Relaxed structures from a DFT study of interstitial H in amorphous InGaZnO4

They can include metastable forms and reference structures, such as a clean host or a free molecule. Learned potentials proposed many of the starting structures, and made any amorphous part.

A periodic cell (24 Ga, 1 H, 24 In, 96 O and 24 Zn atoms, charge +1), relaxed in r2SCAN:
169
Lattice="12.9211 0 0 0 12.9211 0 0 0 12.9211" pbc="T T T"
Zn 11.94 5.24 0.112
O 3.587 12.317 0.058
Ga 8.895 6.853 0.181
O 9.094 11.488 0.217
O 8.35 3.682 0.282
In 3.729 4.701 0.484
O 2.868 6.758 0.49
Ga 10.006 0.079 0.608
O 5.963 7.902 0.642
Ga 4.119 8.192 0.811
O 1.216 11.236 0.911
O 5.828 4.882 1.129
O 11.386 9.691 1.068
O 6.468 1.495 1.155
O 3.484 2.472 1.313
In 7.375 9.747 1.261
O 0.558 2.574 1.42
O 9.642 1.642 1.485
In 12.144 7.823 1.476
Ga 7.957 2.457 1.632
O 12.916 5.872 1.608
Ga 12.472 11.034 1.574
O 11.493 12.625 1.649
O 3.693 9.721 1.692
O 8.156 6.55 1.891
In 11.501 2.698 2.025
Ga 6.238 6.488 2.013
In 2.941 11.596 2.03
Ga 2.017 3.177 2.313
Zn 1.712 6.517 2.327
Zn 4.921 1.518 2.365
O 2.858 4.851 2.406
O 4.513 7.287 2.607
O 0.958 8.438 2.607
O 10.795 4.388 2.922
O 8.75 9.878 2.906
O 6.107 10.061 2.882
O 3.768 0.14 3.15
Zn 9.381 5.616 3.08
O 10.788 7.258 3.168
O 8.134 3.017 3.339
O 12.455 10.858 3.466
Zn 12.23 5.448 3.685
In 4.215 9.189 3.684
O 4.991 2.829 3.758
Ga 9.741 8.595 3.753
In 11.291 12.661 3.833
O 6.225 5.931 3.936
Ga 0.905 9.687 3.948
O 11.591 1.806 3.955
Zn 3.958 5.967 3.953
O 2.517 10.634 4.013
O 9.177 0.267 4.061
O 1.9 2.733 4.08
O 1.055 6.061 4.203
Zn 9.623 2.233 4.345
Ga 7.234 9.747 4.285
In 6.637 3.901 4.378
H 11.366 10.026 4.725
O 8.199 8.214 4.771
Ga 3.552 3.016 4.88
O 8.662 5.337 4.971
In 2.929 12.736 5.022
O 0.896 0.214 5.125
O 3.325 7.693 5.111
Ga 7.413 6.671 5.223
O 10.666 9.52 5.194
Ga 7.873 12.781 5.227
O 5.521 9.44 5.346
In 0.23 2.45 5.353
O 3.86 4.745 5.437
Ga 1.548 7.245 5.45
O 6.109 0.155 5.488
O 12.036 4.355 5.483
O 0.517 8.796 5.597
O 7.823 10.906 5.629
O 11.288 12.217 5.856
O 3.586 1.602 6.078
O 9.551 2.742 6.194
O 6.393 3.46 6.351
In 10.119 4.744 6.462
Zn 4.689 8.015 6.587
In 9.735 11.115 6.579
In 5.608 11.191 6.651
O 3.553 11.629 6.655
Ga 12.894 12.613 6.654
O 6.485 6.892 6.8
In 5.686 1.612 7.002
O 1.591 3.564 6.968
O 10.494 6.897 6.987
In 11.822 8.479 6.976
O 8.629 12.906 6.987
Zn 0.086 4.907 7.079
O 12.9 1.445 7.239
O 1.258 6.474 7.16
In 3.033 5.102 7.281
Zn 6.669 5.002 7.442
Ga 9.067 1.694 7.567
O 0.448 11.166 7.649
Zn 2.291 10.769 7.742
Zn 2.39 1.969 7.773
O 3.88 6.883 7.979
O 10.684 10.023 8.015
O 8.603 5.132 8.068
O 5.49 9.613 8.056
O 11.526 4.322 8.201
O 5.793 12.629 8.229
Zn 6.682 8.136 8.4
O 4.357 2.064 8.547
Ga 9.402 6.765 8.52
O 7.521 2.019 8.564
Zn 12.038 2.389 8.627
Zn 1.764 7.696 8.721
O 10.311 1.508 8.879
O 2.761 9.323 8.853
O 8.452 8.282 8.978
O 12.775 8.374 8.952
O 2.134 0.518 9.088
O 5.986 4.915 9.199
Zn 7.361 0.145 9.282
O 3.131 4.418 9.287
In 12.4 10.438 9.445
Zn 9.407 9.836 9.548
In 4.19 0.17 9.553
Zn 7.951 3.797 9.595
Ga 4.413 9.553 9.609
In 4.444 6.271 9.931
O 10.46 6.414 9.937
O 8.937 11.822 9.902
O 11.958 12.511 9.898
Ga 11.246 4.673 10.03
In 4.864 3.353 10.112
Ga 10.278 0.233 10.17
O 5.519 8.102 10.212
Ga 0.81 0.035 10.283
O 12.772 3.145 10.271
O 2.269 6.672 10.421
In 1.451 4.594 10.501
O 4.141 11.179 10.485
O 9.696 3.778 10.562
O 1.116 11.138 10.565
O 10.884 9.589 10.822
In 11.792 7.621 10.939
O 12.579 5.568 11.134
O 6.577 12.899 11.117
O 4.385 1.57 11.239
O 6.757 3.188 11.196
O 4.804 5.006 11.621
Zn 7.908 11.588 11.636
Zn 6.749 8.103 11.748
O 9.961 1.017 11.842
O 0.983 0.889 11.883
O 7.646 6.211 11.89
Ga 1.984 7.583 11.995
O 3.312 8.915 12.01
In 2.356 10.745 12.086
Zn 5.215 11.681 12.102
Zn 6.249 1.555 12.162
Ga 9.704 2.915 12.161
O 2.153 3.651 12.206
Zn 0.171 2.623 12.263
O 0.326 8.197 12.332
O 6.544 10.359 12.348
Ga 6.76 4.672 12.394
In 2.82 1.471 12.576
Zn 10.114 9.851 12.604
O 8.551 8.661 12.736
O 11.353 3.384 12.895
O 10.722 6.832 12.909

A periodic cell (24 Ga, 1 H, 24 In, 96 O and 24 Zn atoms, charge +1), relaxed in HSE06:
169
Lattice="12.9211 0 0 0 12.9211 0 0 0 12.9211" pbc="T T T"
Zn 11.927 5.255 0.106
O 3.575 12.304 0.056
Ga 8.885 6.863 0.188
O 9.131 11.506 0.196
O 8.341 3.656 0.27
In 3.718 4.71 0.473
O 2.872 6.763 0.491
Ga 10.029 0.091 0.601
O 5.949 7.901 0.651
Ga 4.111 8.192 0.83
O 1.221 11.235 0.926
O 5.809 4.888 1.107
O 11.407 9.692 1.054
O 6.471 1.499 1.158
O 3.469 2.453 1.31
In 7.348 9.725 1.271
O 0.548 2.584 1.426
O 9.654 1.641 1.491
In 12.132 7.828 1.481
Ga 7.965 2.447 1.634
O 12.898 5.888 1.609
Ga 12.476 11.033 1.584
O 3.69 9.709 1.725
O 11.499 12.621 1.653
O 8.144 6.533 1.886
In 11.502 2.707 2.027
Ga 6.232 6.474 2.015
In 2.944 11.58 2.036
Ga 2.017 3.168 2.309
Zn 1.694 6.513 2.321
Zn 4.913 1.513 2.367
O 2.849 4.844 2.386
O 4.525 7.279 2.624
O 0.932 8.441 2.615
O 10.8 4.388 2.917
O 8.73 9.87 2.895
O 6.1 10.046 2.891
Zn 9.385 5.619 3.089
O 3.768 0.116 3.153
O 10.766 7.272 3.152
O 8.125 3.016 3.339
O 12.446 10.863 3.47
Zn 12.233 5.448 3.686
Ga 9.722 8.599 3.749
In 4.212 9.185 3.7
O 4.971 2.828 3.761
In 11.275 12.667 3.819
O 11.595 1.801 3.947
O 6.238 5.897 3.935
Zn 3.951 5.954 3.957
Ga 0.893 9.689 3.95
O 2.507 10.624 4.013
O 9.177 0.272 4.069
O 1.893 2.742 4.08
O 1.059 6.071 4.205
Ga 7.225 9.747 4.289
Zn 9.623 2.237 4.352
In 6.621 3.874 4.375
H 11.355 10.025 4.709
O 8.178 8.205 4.75
Ga 3.539 3.016 4.89
O 8.687 5.348 4.984
In 2.934 12.738 5.019
O 0.92 0.226 5.141
O 3.322 7.696 5.112
Ga 7.416 6.656 5.215
O 10.662 9.517 5.179
Ga 7.884 12.77 5.237
In 0.226 2.445 5.347
O 5.514 9.459 5.351
O 6.128 0.149 5.516
O 12.033 4.346 5.481
O 3.845 4.74 5.451
Ga 1.547 7.249 5.452
O 0.505 8.791 5.6
O 7.844 10.901 5.619
O 11.302 12.197 5.827
O 3.598 1.599 6.077
O 9.551 2.743 6.205
O 6.395 3.45 6.345
In 10.124 4.739 6.47
Zn 4.693 8.004 6.584
In 9.754 11.111 6.557
O 3.554 11.623 6.635
Ga 12.89 12.623 6.644
In 5.596 11.198 6.656
O 6.49 6.888 6.789
In 5.689 1.613 7.007
O 1.599 3.557 6.967
O 10.513 6.896 6.996
In 11.82 8.481 6.981
O 8.661 12.892 6.979
Zn 0.093 4.897 7.065
O 12.861 1.453 7.215
O 1.265 6.471 7.156
In 3.022 5.103 7.288
Zn 6.675 4.997 7.444
Ga 9.084 1.676 7.567
Zn 2.283 10.779 7.731
O 0.446 11.198 7.665
Zn 2.416 1.975 7.775
O 3.884 6.869 7.978
O 10.69 10.031 7.997
O 8.61 5.134 8.072
O 5.518 9.623 8.054
O 11.53 4.331 8.2
O 5.782 12.634 8.233
Zn 6.697 8.137 8.392
Ga 9.415 6.761 8.52
O 7.539 2.004 8.557
O 4.373 2.067 8.553
Zn 12.033 2.399 8.624
Zn 1.765 7.703 8.726
O 2.783 9.323 8.818
O 10.317 1.495 8.886
O 12.778 8.393 8.943
O 8.467 8.278 8.967
O 2.145 0.522 9.092
O 5.962 4.915 9.188
Zn 7.354 0.138 9.29
O 3.112 4.415 9.287
In 12.403 10.442 9.446
Zn 9.422 9.839 9.537
In 4.194 0.181 9.56
Zn 7.965 3.778 9.594
Ga 4.424 9.564 9.584
In 4.442 6.273 9.923
O 10.48 6.419 9.93
O 8.937 11.827 9.915
O 11.965 12.502 9.922
Ga 11.26 4.677 10.028
In 4.852 3.365 10.111
Ga 10.285 0.227 10.178
O 5.505 8.105 10.209
Ga 0.821 0.029 10.28
O 12.784 3.161 10.266
O 2.276 6.679 10.426
In 1.456 4.601 10.516
O 4.147 11.183 10.465
O 9.711 3.782 10.564
O 1.121 11.134 10.567
O 10.892 9.583 10.816
In 11.793 7.623 10.94
O 12.584 5.571 11.131
O 6.57 12.906 11.127
O 4.376 1.579 11.235
O 6.742 3.204 11.187
O 4.783 5.01 11.609
Zn 7.904 11.61 11.663
O 9.979 1.03 11.842
Zn 6.731 8.097 11.757
O 1.002 0.896 11.87
O 7.638 6.214 11.901
Ga 1.987 7.589 11.999
O 3.289 8.935 12.046
In 2.339 10.753 12.097
Zn 5.207 11.672 12.088
Zn 6.248 1.57 12.162
Ga 9.717 2.922 12.16
O 2.155 3.656 12.211
Zn 0.175 2.624 12.263
O 0.323 8.177 12.323
Ga 6.755 4.673 12.39
O 6.548 10.373 12.376
In 2.825 1.466 12.572
Zn 10.113 9.849 12.609
O 8.539 8.666 12.752
O 11.356 3.391 12.9
O 10.708 6.842 12.906

A periodic cell (24 Ga, 1 H, 24 In, 96 O and 24 Zn atoms, charge -1), relaxed in r2SCAN:
169
Lattice="12.9211 0 0 0 12.9211 0 0 0 12.9211" pbc="T T T"
O 10.747 6.872 0.028
O 3.368 12.027 0.016
Zn 11.943 5.255 0.119
O 8.941 11.509 0.125
Ga 8.899 6.833 0.17
O 8.378 3.744 0.255
O 2.895 6.739 0.439
In 3.723 4.632 0.466
Ga 9.883 0.067 0.605
O 5.978 7.843 0.652
Ga 4.157 8.121 0.884
O 11.395 9.673 0.975
O 5.824 4.808 1.099
O 1.034 11.347 1.113
O 6.488 1.497 1.15
In 7.333 9.741 1.219
O 3.439 2.317 1.302
O 9.591 1.706 1.384
O 0.548 2.464 1.387
Ga 7.923 2.559 1.614
O 12.852 5.918 1.629
In 11.934 7.806 1.707
Ga 12.275 11.058 1.706
O 11.321 12.636 1.705
O 3.402 9.515 1.789
O 8.169 6.457 1.857
In 11.502 2.613 2
Ga 6.27 6.376 2.029
In 2.928 11.505 2.059
Ga 2.001 3.079 2.284
O 2.751 4.788 2.315
Zn 1.657 6.514 2.302
Zn 4.92 1.478 2.38
O 4.534 7.181 2.619
O 0.806 8.457 2.642
O 5.903 10.024 2.708
O 8.644 10.027 2.908
O 10.832 4.326 2.964
Zn 9.402 5.597 3.111
O 3.822 0.03 3.189
O 8.194 3.229 3.272
O 10.581 7.368 3.255
O 12.336 10.88 3.542
O 4.865 2.936 3.627
In 4.056 9.089 3.731
Zn 12.294 5.27 3.757
O 6.253 5.746 3.917
Zn 4.005 5.858 3.918
Ga 9.634 8.781 3.907
O 9.257 0.4 4.011
O 11.65 1.804 3.964
O 1.86 2.599 4.046
Ga 0.746 9.679 4.023
O 2.384 10.622 4.042
In 11.262 12.652 3.993
Ga 7.029 9.878 4.139
O 1.026 6.066 4.175
Zn 9.689 2.388 4.28
In 6.615 3.622 4.512
O 7.946 8.29 4.599
Ga 3.504 2.945 4.851
O 8.794 5.424 5.008
In 2.836 12.67 5.029
Ga 7.42 6.633 5.091
O 3.301 7.623 5.132
Ga 7.896 0.134 5.153
O 0.812 0.173 5.188
O 6.705 1.467 5.232
O 7.167 11.371 5.244
O 3.559 4.707 5.319
O 5.424 9.38 5.269
In 0.251 2.385 5.422
O 10.425 9.521 5.393
Ga 1.539 7.177 5.487
O 12.098 4.31 5.564
O 0.458 8.702 5.618
O 11.166 12.309 6.041
O 3.634 1.541 6.056
O 9.602 2.801 6.166
O 5.997 3.842 6.46
In 10.157 4.805 6.538
Zn 4.758 7.947 6.594
In 9.621 11.032 6.627
In 5.532 11.075 6.627
O 3.54 11.583 6.626
O 6.678 7.019 6.729
Ga 12.826 12.575 6.75
In 11.676 8.558 6.895
O 1.649 3.443 7.04
O 8.599 12.895 6.957
In 5.792 1.822 7.068
O 10.479 6.891 7.144
Zn 0.169 4.83 7.163
O 1.355 6.383 7.194
H 8.133 10.04 7.24
O 0.037 1.401 7.349
In 3.121 4.989 7.283
Ga 9.16 1.685 7.495
Zn 6.699 5.24 7.546
Zn 7.319 8.613 7.717
O 0.507 11.159 7.69
Zn 2.495 1.813 7.793
O 4.101 6.692 7.9
O 5.584 9.444 7.937
O 5.896 12.681 7.935
O 8.636 5.117 8.144
O 10.749 10.078 8.112
Zn 2.383 11.038 8.072
O 11.561 4.321 8.252
O 7.597 2.067 8.449
O 4.419 1.993 8.625
Zn 12.057 2.381 8.69
Ga 9.412 6.722 8.694
Zn 1.707 7.737 8.669
O 2.85 9.255 8.663
O 10.349 1.437 8.852
Zn 7.535 0.05 8.983
O 2.324 0.246 9.035
O 12.756 8.33 8.95
O 8.444 8.207 9.208
O 3.185 4.357 9.31
O 6.096 4.824 9.293
Ga 4.5 9.397 9.448
In 12.417 10.406 9.426
In 4.546 0.112 9.639
Zn 7.967 3.749 9.602
Zn 9.447 9.809 9.585
In 4.576 6.225 9.883
O 8.977 11.783 9.905
O 12.033 12.49 9.943
Ga 11.308 4.658 10.1
O 10.504 6.375 10.086
Ga 10.324 0.18 10.178
In 4.875 3.303 10.191
O 4.386 11.067 10.194
Ga 0.934 12.858 10.239
O 12.783 3.222 10.309
O 2.374 6.685 10.325
O 5.361 8.07 10.395
In 1.523 4.627 10.518
O 1.209 11.034 10.525
O 9.744 3.723 10.565
O 6.594 0.099 10.748
O 10.934 9.582 10.879
In 11.883 7.66 10.959
O 6.778 3.11 11.234
O 12.69 5.646 11.2
O 4.395 1.514 11.329
Zn 7.662 11.65 11.55
O 4.811 4.969 11.624
Zn 6.768 8.047 11.7
O 1.008 0.888 11.782
O 9.986 0.991 11.83
O 7.662 6.188 11.867
Ga 2.186 7.59 11.884
Zn 6.281 1.415 12.139
O 0.596 8.459 12.123
O 3.365 9.075 12.123
Zn 4.666 10.85 12.098
Ga 9.727 2.886 12.184
O 2.153 3.634 12.213
Zn 0.25 2.638 12.266
O 6.457 10.338 12.32
Ga 6.771 4.641 12.367
In 1.692 10.372 12.369
In 2.833 1.217 12.612
Zn 10.037 9.89 12.583
O 8.529 8.644 12.737
O 11.384 3.397 12.897

A periodic cell (24 Ga, 1 H, 24 In, 96 O and 24 Zn atoms, charge -1), relaxed in HSE06:
169
Lattice="12.9211 0 0 0 12.9211 0 0 0 12.9211" pbc="T T T"
O 10.731 6.883 0.033
O 3.371 12.017 0.038
Zn 11.935 5.278 0.11
O 8.979 11.526 0.105
O 8.368 3.705 0.244
Ga 8.89 6.844 0.179
O 2.896 6.749 0.44
In 3.707 4.654 0.451
Ga 9.914 0.075 0.594
O 5.964 7.842 0.668
Ga 4.149 8.116 0.915
O 11.408 9.666 0.969
O 5.802 4.815 1.078
O 1.041 11.321 1.111
O 6.488 1.492 1.151
In 7.304 9.722 1.235
O 3.418 2.291 1.292
O 9.611 1.696 1.4
O 0.533 2.482 1.402
Ga 7.936 2.531 1.614
O 12.839 5.944 1.622
In 11.912 7.809 1.722
Ga 12.283 11.045 1.709
O 11.332 12.618 1.701
O 3.39 9.493 1.826
O 8.157 6.443 1.853
In 11.497 2.638 2.004
Ga 6.263 6.358 2.034
In 2.919 11.476 2.067
Ga 2.005 3.073 2.276
O 2.753 4.784 2.302
Zn 1.638 6.514 2.297
Zn 4.905 1.464 2.376
O 4.538 7.165 2.635
O 0.772 8.459 2.661
O 5.883 9.999 2.719
O 10.842 4.345 2.949
O 8.611 10.013 2.913
Zn 9.41 5.613 3.118
O 3.803 0.007 3.182
O 10.556 7.391 3.248
O 8.182 3.198 3.276
O 12.339 10.894 3.543
O 4.847 2.916 3.632
Zn 12.303 5.265 3.768
In 4.047 9.077 3.753
O 6.269 5.718 3.909
Zn 3.984 5.832 3.916
Ga 9.606 8.785 3.921
O 9.251 0.377 4.015
O 11.642 1.798 3.952
O 1.85 2.631 4.048
Ga 0.736 9.684 4.032
In 11.25 12.655 3.97
Ga 7.004 9.87 4.148
O 2.377 10.611 4.052
O 1.037 6.067 4.178
Zn 9.674 2.36 4.294
In 6.596 3.593 4.494
O 7.925 8.286 4.61
Ga 3.492 2.94 4.864
O 8.82 5.447 5.014
In 2.851 12.668 5.027
Ga 7.417 6.616 5.083
O 3.291 7.617 5.136
Ga 7.886 0.114 5.151
O 0.847 0.19 5.201
O 6.699 1.444 5.236
O 7.123 11.374 5.232
O 5.406 9.378 5.282
In 0.244 2.379 5.408
O 3.603 4.692 5.353
O 10.409 9.509 5.402
Ga 1.531 7.184 5.489
O 12.093 4.298 5.558
O 0.446 8.702 5.626
O 11.19 12.286 6.006
O 3.638 1.536 6.054
O 9.606 2.798 6.174
O 6.062 3.817 6.448
In 10.156 4.798 6.538
Zn 4.757 7.934 6.598
In 9.652 11.037 6.627
In 5.537 11.074 6.639
O 3.557 11.584 6.611
O 6.67 7.007 6.716
Ga 12.831 12.593 6.736
In 11.67 8.556 6.896
O 8.62 12.886 6.933
O 1.653 3.44 7.032
In 5.818 1.82 7.072
Zn 0.167 4.818 7.149
O 10.512 6.878 7.145
O 1.348 6.383 7.189
H 8.144 10.079 7.223
O 12.905 1.422 7.315
In 3.095 4.997 7.29
Ga 9.17 1.669 7.491
Zn 6.707 5.231 7.542
Zn 7.331 8.605 7.688
O 0.513 11.202 7.709
Zn 2.528 1.828 7.795
O 4.09 6.682 7.907
O 5.606 9.45 7.942
O 5.901 12.68 7.941
Zn 2.386 11.019 8.031
O 8.645 5.124 8.143
O 10.775 10.089 8.102
O 11.56 4.331 8.248
O 7.614 2.051 8.448
O 4.453 1.996 8.624
Zn 12.048 2.394 8.688
Ga 9.435 6.72 8.684
Zn 1.712 7.74 8.673
O 2.868 9.255 8.653
O 10.348 1.43 8.855
O 12.765 8.352 8.947
Zn 7.531 0.049 9.005
O 2.333 0.278 9.048
O 8.477 8.216 9.159
O 3.16 4.345 9.306
O 6.078 4.829 9.283
Ga 4.513 9.408 9.439
In 12.427 10.419 9.426
In 4.552 0.119 9.639
Zn 7.975 3.744 9.597
Zn 9.465 9.819 9.568
In 4.578 6.229 9.877
O 8.982 11.796 9.908
O 12.041 12.495 9.96
Ga 11.319 4.668 10.094
O 10.522 6.386 10.078
Ga 10.333 0.181 10.184
In 4.863 3.316 10.183
O 4.394 11.076 10.187
Ga 0.945 12.865 10.238
O 12.791 3.243 10.304
O 2.384 6.688 10.329
O 5.347 8.073 10.401
In 1.524 4.639 10.53
O 1.206 11.046 10.535
O 9.754 3.737 10.564
O 6.585 0.099 10.766
In 11.894 7.671 10.943
O 10.939 9.58 10.873
O 6.759 3.127 11.222
O 12.692 5.663 11.19
O 4.381 1.524 11.318
O 4.791 4.972 11.61
Zn 7.663 11.664 11.577
Zn 6.742 8.031 11.723
O 1.035 0.905 11.775
O 10.004 1.008 11.83
O 7.653 6.185 11.884
Ga 2.201 7.599 11.881
Zn 6.269 1.437 12.135
O 0.611 8.466 12.084
Zn 4.659 10.84 12.091
Ga 9.743 2.898 12.176
O 2.134 3.682 12.233
O 3.359 9.088 12.152
Zn 0.268 2.649 12.277
Ga 6.768 4.636 12.368
In 1.68 10.366 12.362
O 6.454 10.363 12.36
In 2.852 1.175 12.617
Zn 10.037 9.88 12.589
O 8.511 8.649 12.756
O 11.387 3.412 12.9

A periodic cell (24 Ga, 24 In, 96 O and 24 Zn atoms), relaxed in r2SCAN:
168
Lattice="12.9211 0 0 0 12.9211 0 0 0 12.9211" pbc="T T T"
O 10.742 6.909 0
Zn 11.934 5.293 0.093
O 8.955 11.54 0.142
Ga 8.9 6.872 0.169
O 8.371 3.748 0.252
O 2.888 6.771 0.435
In 3.726 4.663 0.459
Ga 9.907 0.101 0.599
O 5.978 7.886 0.647
Ga 4.152 8.158 0.839
O 11.371 9.68 0.962
O 1.05 11.323 1.029
O 6.477 1.523 1.136
O 5.824 4.854 1.091
O 3.439 2.383 1.295
In 7.36 9.789 1.252
O 9.605 1.708 1.429
O 0.538 2.537 1.388
Ga 7.933 2.549 1.602
O 12.885 5.967 1.57
Ga 12.3 11.055 1.643
In 11.951 7.832 1.684
O 3.496 9.621 1.702
O 11.362 12.645 1.663
O 8.165 6.505 1.857
In 11.487 2.7 1.999
Ga 6.266 6.419 2.03
In 2.887 11.57 2.026
Ga 1.999 3.141 2.283
O 2.779 4.843 2.324
Zn 1.669 6.555 2.285
Zn 4.914 1.507 2.369
O 4.534 7.248 2.604
O 0.841 8.486 2.61
O 5.967 10.101 2.782
O 10.838 4.434 2.898
O 8.668 10.006 2.936
Zn 9.382 5.644 3.122
O 3.811 0.071 3.159
O 8.198 3.175 3.281
O 10.629 7.372 3.268
O 12.373 10.905 3.488
O 4.857 2.958 3.623
Zn 12.279 5.346 3.738
In 4.091 9.162 3.68
O 11.618 1.844 3.94
O 6.235 5.78 3.911
Zn 3.986 5.902 3.895
Ga 9.652 8.758 3.915
In 11.312 12.682 3.912
O 9.252 0.305 4.047
O 1.86 2.685 4.048
Ga 0.774 9.712 3.986
O 2.415 10.65 4.002
O 1.031 6.093 4.159
Ga 7.086 9.844 4.208
Zn 9.644 2.285 4.292
In 6.611 3.656 4.451
O 7.974 8.253 4.636
Ga 3.504 3.003 4.859
O 8.737 5.415 5.003
In 2.875 12.704 5.014
O 0.853 0.225 5.147
Ga 7.375 6.637 5.148
O 3.289 7.684 5.088
Ga 7.894 0.059 5.204
O 6.58 1.251 5.17
O 3.643 4.759 5.35
O 5.423 9.437 5.279
In 0.244 2.429 5.391
O 10.419 9.55 5.389
O 12.079 4.332 5.525
Ga 1.524 7.233 5.452
O 7.496 11.149 5.522
O 0.458 8.76 5.584
O 3.615 1.582 6.049
O 11.229 12.415 5.969
O 9.56 2.795 6.15
O 6.075 3.741 6.405
In 10.147 4.796 6.484
Zn 4.692 7.974 6.542
In 9.706 11.149 6.502
O 3.556 11.613 6.625
In 5.549 11.065 6.669
Ga 12.876 12.629 6.709
O 6.525 6.946 6.759
In 11.685 8.605 6.877
In 5.755 1.763 7.016
O 1.633 3.513 7.02
O 8.631 12.909 7.009
Zn 0.133 4.888 7.124
O 10.539 6.892 7.051
O 1.309 6.446 7.159
O 0.083 1.446 7.332
In 3.07 5.067 7.275
Ga 9.15 1.722 7.521
Zn 6.716 5.129 7.495
O 0.484 11.185 7.649
Zn 2.463 1.867 7.774
O 3.977 6.817 7.933
O 5.529 9.494 7.996
O 10.665 10.155 8.048
O 5.9 12.676 7.959
O 8.638 5.165 8.102
Zn 2.358 11.083 8.051
O 11.543 4.342 8.219
Zn 6.771 8.097 8.376
O 7.578 2.093 8.458
O 4.418 2.017 8.598
Ga 9.466 6.776 8.579
Zn 1.697 7.776 8.643
Zn 12.071 2.415 8.662
O 2.79 9.33 8.742
O 10.354 1.5 8.863
O 12.726 8.4 8.898
Zn 7.511 0.115 9.036
O 2.306 0.291 9.023
O 8.502 8.289 9.033
O 3.177 4.39 9.29
O 6.066 4.895 9.258
In 12.383 10.463 9.394
Ga 4.427 9.466 9.526
In 4.507 0.154 9.633
Zn 7.971 3.8 9.594
Zn 9.414 9.89 9.553
In 4.502 6.241 9.884
O 8.96 11.837 9.921
O 12.017 12.534 9.922
O 10.502 6.437 10.016
Ga 11.295 4.71 10.06
Ga 10.318 0.231 10.176
In 4.885 3.34 10.15
O 5.548 8.068 10.195
Ga 0.917 12.907 10.234
O 12.768 3.255 10.292
O 2.339 6.699 10.316
O 4.368 11.129 10.269
O 9.732 3.79 10.549
In 1.501 4.638 10.499
O 1.185 11.084 10.488
O 6.563 0.115 10.789
O 10.903 9.624 10.834
In 11.865 7.706 10.936
O 6.777 3.164 11.208
O 12.669 5.686 11.164
O 4.387 1.576 11.306
O 4.804 5.011 11.611
Zn 7.684 11.7 11.579
Zn 6.749 8.079 11.744
O 0.988 0.935 11.776
O 9.969 1.038 11.829
O 7.662 6.223 11.865
Ga 2.142 7.592 11.883
O 3.409 9.026 12.009
Zn 6.265 1.475 12.132
O 0.586 8.514 12.084
Ga 9.72 2.935 12.153
O 2.149 3.661 12.2
Zn 4.765 11.068 12.166
Zn 0.215 2.671 12.261
In 1.792 10.401 12.28
O 6.474 10.371 12.345
Ga 6.774 4.677 12.366
In 2.812 1.328 12.584
Zn 10.033 9.916 12.558
O 8.52 8.682 12.738
O 11.367 3.436 12.88
O 3.364 12.12 12.913
